Relaxed crystal structures

K2BaHgSb2 (Pmc21), relaxed in r2SCAN+rVV10:
{"group": "Pmc2_1", "cell": {"a": 5.018, "b": 9.795, "c": 8.554}, "sites": [["K", "2a", 0, 0.4247, 0.743], ["K", "2b", 0.5, 0.3381, 0.0705], ["Ba", "2b", 0.5, 0.0461, 0.7185], ["Hg", "2a", 0, 0.178, 0.3787], ["Sb", "2a", 0, 0.1159, 0.0032], ["Sb", "2b", 0.5, 0.3224, 0.4618]]}

K2BaHgSb2 (Pmc21), relaxed in PBE0:
{"group": "Pmc2_1", "cell": {"a": 4.923, "b": 9.836, "c": 9.217}, "sites": [["K", "2a", 0, 0.4178, 0.743], ["K", "2b", 0.5, 0.3303, 0.0719], ["Ba", "2b", 0.5, 0.038, 0.6983], ["Hg", "2a", 0, 0.1781, 0.4184], ["Sb", "2a", 0, 0.1107, -0.0354], ["Sb", "2b", 0.5, 0.3304, 0.4498]]}

K2CaHgBiAs (Pmc21), relaxed in r2SCAN+rVV10:
{"group": "Pmc2_1", "cell": {"a": 4.718, "b": 9.835, "c": 7.678}, "sites": [["K", "2a", 0, 0.4296, 0.755], ["K", "2b", 0.5, 0.3141, 0.0295], ["Ca", "2b", 0.5, 0.0388, 0.6922], ["Hg", "2a", 0, 0.1686, 0.3411], ["As", "2a", 0, 0.0969, -0.0234], ["Bi", "2b", 0.5, 0.3195, 0.4687]]}

K2CaHgSbAs (Pmc21), relaxed in r2SCAN+rVV10:
{"group": "Pmc2_1", "cell": {"a": 4.675, "b": 9.693, "c": 7.621}, "sites": [["K", "2a", 0, 0.4299, 0.755], ["K", "2b", 0.5, 0.319, 0.0339], ["Ca", "2b", 0.5, 0.0393, 0.6982], ["Hg", "2a", 0, 0.1733, 0.3495], ["As", "2a", 0, 0.0985, -0.0177], ["Sb", "2b", 0.5, 0.317, 0.4715]]}

K2SrHgSbAs (Pmc21), relaxed in r2SCAN:
{"group": "Pmc2_1", "cell": {"a": 4.683, "b": 9.733, "c": 8.532}, "sites": [["K", "2a", 0, 0.4171, 0.755], ["K", "2b", 0.5, 0.3144, 0.0619], ["Sr", "2b", 0.5, 0.0366, 0.6998], ["Hg", "2a", 0, 0.171, 0.4153], ["As", "2a", 0, 0.0999, -0.0379], ["Sb", "2b", 0.5, 0.3327, 0.4607]]}

K2SrHgSb2 (Pmc21), relaxed in r2SCAN+rVV10:
{"group": "Pmc2_1", "cell": {"a": 4.92, "b": 9.807, "c": 8.202}, "sites": [["K", "2a", 0, 0.424, 0.743], ["K", "2b", 0.5, 0.3372, 0.0604], ["Sr", "2b", 0.5, 0.0417, 0.7129], ["Hg", "2a", 0, 0.1802, 0.3619], ["Sb", "2a", 0, 0.1112, -0.0062], ["Sb", "2b", 0.5, 0.3166, 0.4685]]}

KNaSrHgSbAs (Pmc21), relaxed in r2SCAN:
{"group": "Pmc2_1", "cell": {"a": 4.704, "b": 9.153, "c": 8.205}, "sites": [["K", "2a", 0, 0.4303, 0.755], ["Na", "2b", 0.5, 0.3116, 0.0729], ["Sr", "2b", 0.5, 0.0445, 0.7152], ["Hg", "2a", 0, 0.1688, 0.4005], ["As", "2a", 0, 0.1185, -0.0073], ["Sb", "2b", 0.5, 0.3371, 0.4548]]}

KNaCaHgBiP (Pmc21), relaxed in r2SCAN+rVV10:
{"group": "Pmc2_1", "cell": {"a": 4.6, "b": 9.294, "c": 7.614}, "sites": [["K", "2a", 0, 0.4247, 0.755], ["Na", "2b", 0.5, 0.2955, 0.0457], ["Ca", "2b", 0.5, 0.0458, 0.6869], ["Hg", "2a", 0, 0.1634, 0.3385], ["P", "2a", 0, 0.1054, -0.028], ["Bi", "2b", 0.5, 0.333, 0.451]]}

K2Na2Sr2Hg2BiSbAs2 (Pm), relaxed in r2SCAN:
{"group": "Pm", "cell": {"a": 8.167, "b": 4.733, "c": 9.249, "beta": 89.87}, "sites": [["K", "1a", 0.755, 0, 0.431], ["K", "1a", 0.2477, 0, 0.5738], ["Na", "1b", 0.0663, 0.5, 0.3086], ["Na", "1b", 0.5685, 0.5, 0.693], ["Sr", "1b", 0.7087, 0.5, 0.045], ["Sr", "1b", 0.2079, 0.5, 0.9532], ["Hg", "1a", 0.3841, 0, 0.1655], ["Hg", "1a", 0.8859, 0, 0.831], ["As", "1a", 0.9892, 0, 0.1156], ["As", "1a", 0.4891, 0, 0.882], ["Bi", "1b", 0.4524, 0.5, 0.341], ["Sb", "1b", 0.9493, 0.5, 0.6653]]}

K2Na2Ca2Hg2BiSbAs2 (Pmn21), relaxed in r2SCAN:
{"group": "Pmn2_1", "cell": {"a": 9.316, "b": 9.285, "c": 7.793}, "sites": [["K", "4b", 0.2517, 0.4287, 0.755], ["Na", "2a", 0, 0.3059, 0.0574], ["Na", "2a", 0, 0.6971, 0.5612], ["Ca", "2a", 0, 0.0458, 0.698], ["Ca", "2a", 0, 0.9545, 0.1971], ["Hg", "4b", 0.2525, 0.1704, 0.3497], ["As", "4b", 0.25, 0.1109, 0.9805], ["Bi", "2a", 0, 0.3328, 0.4606], ["Sb", "2a", 0, 0.6721, 0.9573]]}

KNaSrHgSbAs (Pmc21), relaxed in r2SCAN+rVV10:
{"group": "Pmc2_1", "cell": {"a": 4.701, "b": 9.104, "c": 8.02}, "sites": [["K", "2a", 0, 0.4309, 0.755], ["Na", "2b", 0.5, 0.3136, 0.0715], ["Sr", "2b", 0.5, 0.0469, 0.7148], ["Hg", "2a", 0, 0.1713, 0.3825], ["As", "2a", 0, 0.1184, -0.0017], ["Sb", "2b", 0.5, 0.3365, 0.4575]]}

K8Sr4Hg4BiSb3As4 (Pm), relaxed in r2SCAN+rVV10:
{"group": "Pm", "cell": {"a": 7.953, "b": 9.531, "c": 9.737, "beta": 89.96}, "sites": [["K", "2c", 0.755, 0.253, 0.431], ["K", "2c", 0.2516, 0.2504, 0.5804], ["K", "1a", 0.0444, 0, 0.3245], ["K", "1b", 0.0487, 0.5, 0.3239], ["K", "1a", 0.5481, 0, 0.6855], ["K", "1b", 0.5468, 0.5, 0.6827], ["Sr", "1a", 0.7081, 0, 0.0439], ["Sr", "1b", 0.7066, 0.5, 0.0452], ["Sr", "1a", 0.2077, 0, 0.9634], ["Sr", "1b", 0.2061, 0.5, 0.9609], ["Hg", "2c", 0.3653, 0.253, 0.1739], ["Hg", "2c", 0.8674, 0.2503, 0.8321], ["As", "2c", 0.9908, 0.2504, 0.1056], ["As", "2c", 0.4908, 0.2504, 0.9011], ["Bi", "1a", 0.4678, 0, 0.3304], ["Sb", "1b", 0.4658, 0.5, 0.3263], ["Sb", "1a", 0.9657, 0, 0.6824], ["Sb", "1b", 0.9648, 0.5, 0.6809]]}

K8Sr4Hg4BiSb3As4 (Pm), relaxed in r2SCAN+rVV10:
{"group": "Pm", "cell": {"a": 15.92, "b": 4.762, "c": 9.739, "beta": 89.95}, "sites": [["K", "1a", 0.379, 0, 0.427], ["K", "1a", 0.8756, 0, 0.4237], ["K", "1a", 0.1247, 0, 0.5771], ["K", "1a", 0.6263, 0, 0.5731], ["K", "1b", 0.0222, 0.5, 0.3186], ["K", "1b", 0.5235, 0.5, 0.319], ["K", "1b", 0.2744, 0.5, 0.6804], ["K", "1b", 0.7723, 0.5, 0.6776], ["Sr", "1b", 0.3534, 0.5, 0.0397], ["Sr", "1b", 0.8529, 0.5, 0.0393], ["Sr", "1b", 0.1024, 0.5, 0.9557], ["Sr", "1b", 0.6035, 0.5, 0.9575], ["Hg", "1a", 0.1811, 0, 0.167], ["Hg", "1a", 0.6834, 0, 0.1702], ["Hg", "1a", 0.4343, 0, 0.8274], ["Hg", "1a", 0.9323, 0, 0.8261], ["As", "1a", 0.4955, 0, 0.101], ["As", "1a", 0.9946, 0, 0.0993], ["As", "1a", 0.2453, 0, 0.896], ["As", "1a", 0.745, 0, 0.8963], ["Bi", "1b", 0.2331, 0.5, 0.3261], ["Sb", "1b", 0.7323, 0.5, 0.3207], ["Sb", "1b", 0.4832, 0.5, 0.6767], ["Sb", "1b", 0.981, 0.5, 0.6757]]}
